Relaxed structures from a DFT study of gaseous Hhfac; name: hexafluoroacetylacetone (enol)

They can include metastable forms and fragments. An ion may have rearranged or come apart. Learned potentials proposed many of the starting structures.

The cation of the molecule with SMILES FC(F)(F)/C(O)=C/C(C(F)(F)F)=O (5 C, 6 F, 2 H and 2 O atoms, charge +1, doublet), relaxed in ωB97X-D3(BJ):
15
pbc="F F F"
F -1.889 -1.582 -1.756
C -2.284 -1.097 -0.581
F -3.5 -0.608 -0.661
F -2.214 -2.05 0.347
C -1.27 0.007 -0.179
O -1.712 1.17 0.017
C 0.132 -0.312 -0.042
C 1.06 0.778 0.333
C 2.566 0.43 0.464
F 2.973 -0.055 -0.714
F 3.267 1.489 0.797
F 2.683 -0.525 1.393
O 0.63 1.904 0.526
H -0.921 1.788 0.274
H 0.478 -1.337 -0.217

The anion of the molecule with SMILES FC(F)(F)/C(O)=C/C(C(F)(F)F)=O (5 C, 6 F, 2 H and 2 O atoms, charge -1, doublet), relaxed in ωB97X-D3(BJ):
15
pbc="F F F"
F -3.243 -0.318 1.142
C -2.534 -0.124 -0.012
F -3.306 0.736 -0.744
F -2.556 -1.307 -0.673
C -1.155 0.371 0.22
O -1.102 1.564 0.876
C -0.004 -0.307 -0.178
C 1.26 0.249 0.101
C 2.512 -0.489 -0.318
F 3.298 -0.833 0.74
F 3.312 0.255 -1.131
F 2.267 -1.646 -0.991
O 1.448 1.371 0.715
H -0.106 1.738 0.95
H -0.092 -1.258 -0.699

The neutral form of the molecule with SMILES O=[C]/C=C(\O)C(F)(F)F (4 C, 3 F, 2 H and 2 O atoms, doublet), relaxed in ωB97X-D3(BJ):
11
pbc="F F F"
O 2.626 0.04 0.989
C 2.183 -0.724 0.185
C 0.829 -0.772 -0.346
C -0.067 0.134 0.093
O 0.152 1.088 0.982
C -1.505 0.168 -0.411
F -1.769 1.347 -0.985
F -2.361 -0.003 0.603
F -1.729 -0.794 -1.312
H 0.558 -1.518 -1.075
H 1.082 1.035 1.277

The cation of the molecule with SMILES O=[C]/C=C(\O)C(F)(F)F (4 C, 3 F, 2 H and 2 O atoms, charge +1, singlet), relaxed in ωB97X-D3(BJ):
11
pbc="F F F"
O 3.245 -0.217 0.911
C 2.216 -0.446 0.526
C 0.96 -0.738 0.051
C 0.004 0.244 0.053
O 0.25 1.438 0.482
C -1.43 -0.084 -0.432
F -2.059 1.062 -0.695
F -1.386 -0.836 -1.516
F -2.064 -0.723 0.541
H 0.775 -1.743 -0.31
H -0.51 2.041 0.389

The anion of the molecule with SMILES O=[C]/C=C(\O)C(F)(F)F (4 C, 3 F, 2 H and 2 O atoms, charge -1, singlet), relaxed in ωB97X-D3(BJ):
11
pbc="F F F"
O 3.198 -0.088 -0.266
C 2.091 0.399 -0.006
C 0.828 -0.238 -0.152
C -0.355 0.427 0.182
O -0.541 1.572 0.623
C -1.674 -0.376 -0.016
F -2.518 0.266 -0.857
F -1.526 -1.625 -0.518
F -2.338 -0.52 1.154
H 0.798 -1.253 -0.526
H 2.036 1.436 0.382

The neutral form of the molecule with SMILES O=C(/C=C(\O)[C](F)F)C(F)(F)F (5 C, 5 F, 2 H and 2 O atoms, doublet), relaxed in ωB97X-D3(BJ):
14
pbc="F F F"
O -1.238 1.232 -0.886
C -1.066 0.273 -0.126
C 0.21 -0.262 0.231
C 1.364 0.317 -0.311
O 1.343 1.359 -1.148
C 2.634 -0.182 0.008
F 2.824 -1.198 0.817
F 3.744 0.314 -0.468
C -2.332 -0.418 0.438
F -2.821 -1.278 -0.472
F -3.279 0.477 0.725
F -2.062 -1.119 1.557
H 0.292 -1.107 0.912
H 0.387 1.592 -1.277

The cation of the molecule with SMILES O=C(/C=C(\O)[C](F)F)C(F)(F)F (5 C, 5 F, 2 H and 2 O atoms, charge +1, singlet), relaxed in ωB97X-D3(BJ):
14
pbc="F F F"
O -1.328 1.257 -0.732
C -1.143 0.284 -0.039
C 0.229 -0.273 0.161
C 1.279 0.347 -0.456
O 1.273 1.414 -1.238
C 2.604 -0.201 -0.252
F 2.827 -1.219 0.458
F 3.614 0.318 -0.782
C -2.294 -0.453 0.692
F -2.309 -1.725 0.267
F -3.455 0.119 0.464
F -2.021 -0.446 2.006
H 0.379 -1.155 0.788
H 0.345 1.733 -1.338

The anion of the molecule with SMILES O=C(/C=C(\O)[C](F)F)C(F)(F)F (5 C, 5 F, 2 H and 2 O atoms, charge -1, singlet), relaxed in ωB97X-D3(BJ):
14
pbc="F F F"
O -1.252 1.13 -1.04
C -1.029 0.207 -0.179
C 0.187 -0.269 0.247
C 1.418 0.305 -0.306
O 1.303 1.301 -1.228
C 2.645 -0.107 0.055
F 2.888 -1.083 0.96
F 3.808 0.38 -0.422
C -2.303 -0.408 0.421
F -3.095 -0.949 -0.537
F -3.057 0.522 1.055
F -2.081 -1.394 1.327
H 0.259 -1.065 0.984
H 0.308 1.429 -1.338

The neutral form of the molecule with SMILES O=C(/C=[C]/C(F)(F)F)C(F)(F)F (5 C, 6 F, 1 H and 1 O atoms, doublet), relaxed in ωB97X-D3(BJ):
13
pbc="F F F"
O -1.704 -1.601 -1.498
C -1.198 -0.728 -0.846
C 0.211 -0.803 -0.354
C 0.804 0.119 0.372
C 2.15 0.305 0.989
F 2.957 -0.738 0.702
F 2.737 1.419 0.53
F 2.058 0.397 2.323
C -2.014 0.546 -0.48
F -1.41 1.641 -0.976
F -2.092 0.68 0.856
F -3.246 0.479 -0.973
H 0.746 -1.719 -0.646

The cation of the molecule with SMILES O=C(/C=[C]/C(F)(F)F)C(F)(F)F (5 C, 6 F, 1 H and 1 O atoms, charge +1, singlet), relaxed in ωB97X-D3(BJ):
13
pbc="F F F"
O -1.619 -1.519 -1.836
C -1.097 -0.773 -1.051
C 0.235 -0.744 -0.479
C 0.575 0.205 0.405
C 1.935 0.372 1.096
F 2.772 -0.559 0.649
F 2.414 1.583 0.821
F 1.772 0.244 2.41
C -2.175 0.275 -0.703
F -2.39 1.255 -1.45
F -0.311 1.132 0.774
F -3.054 0.043 0.155
H 0.945 -1.514 -0.791

The anion of the molecule with SMILES O=C(/C=[C]/C(F)(F)F)C(F)(F)F (5 C, 6 F, 1 H and 1 O atoms, charge -1, singlet), relaxed in ωB97X-D3(BJ):
13
pbc="F F F"
O -1.665 -1.555 -1.392
C -1.145 -0.65 -0.76
C 0.219 -0.667 -0.236
C 0.748 0.37 0.46
C 2.148 0.163 0.912
F 2.787 -1.036 0.623
F 2.988 1.106 0.389
F 2.254 0.263 2.271
C -2.037 0.613 -0.499
F -1.523 1.733 -1.037
F -2.256 0.827 0.811
F -3.256 0.445 -1.063
H 0.738 -1.611 -0.48

The neutral form of the molecule with SMILES O=C(/[C]=C(\O)C(F)(F)F)C(F)(F)F (5 C, 6 F, 1 H and 2 O atoms, doublet), relaxed in ωB97X-D3(BJ):
14
pbc="F F F"
O -1.12 -0.26 -1.755
C -1.232 0.002 -0.568
C -0.072 0.09 0.284
C 1.202 -0.114 -0.083
O 1.593 -0.431 -1.317
C 2.37 -0.014 0.893
F 3.272 0.873 0.453
F 2.977 -1.203 1.015
F 1.949 0.373 2.102
C -2.625 0.236 0.062
F -2.832 -0.659 1.042
F -3.592 0.115 -0.842
F -2.682 1.467 0.598
H 0.792 -0.475 -1.884

The cation of the molecule with SMILES O=C(/[C]=C(\O)C(F)(F)F)C(F)(F)F (5 C, 6 F, 1 H and 2 O atoms, charge +1, singlet), relaxed in ωB97X-D3(BJ):
14
pbc="F F F"
O -1.622 -0.919 -0.957
C -1.496 0.034 -0.127
C -0.246 -0.405 -0.383
C 1.047 -0.736 -0.524
O 1.419 -1.711 -1.308
C 2.096 0.081 0.263
F 1.488 0.963 1.049
F 2.825 -0.759 0.993
F 2.884 0.708 -0.605
C -2.505 0.966 0.584
F -2.357 0.78 1.886
F -3.721 0.651 0.192
F -2.198 2.207 0.245
H 2.384 -1.858 -1.308

The anion of the molecule with SMILES O=C(/[C]=C(\O)C(F)(F)F)C(F)(F)F (5 C, 6 F, 1 H and 2 O atoms, charge -1, singlet), relaxed in ωB97X-D3(BJ):
14
pbc="F F F"
O -1.745 0.813 -1.881
C -1.316 0.307 -0.825
C -0.136 0.535 -0.137
C 1.115 0.155 -0.025
O 1.775 -0.86 -0.745
C 2.111 0.762 0.933
F 3.181 1.309 0.292
F 2.635 -0.159 1.789
F 1.582 1.735 1.693
C -2.325 -0.626 -0.092
F -1.803 -1.3 0.958
F -2.812 -1.565 -0.94
F -3.394 0.059 0.378
H 1.132 -1.165 -1.397
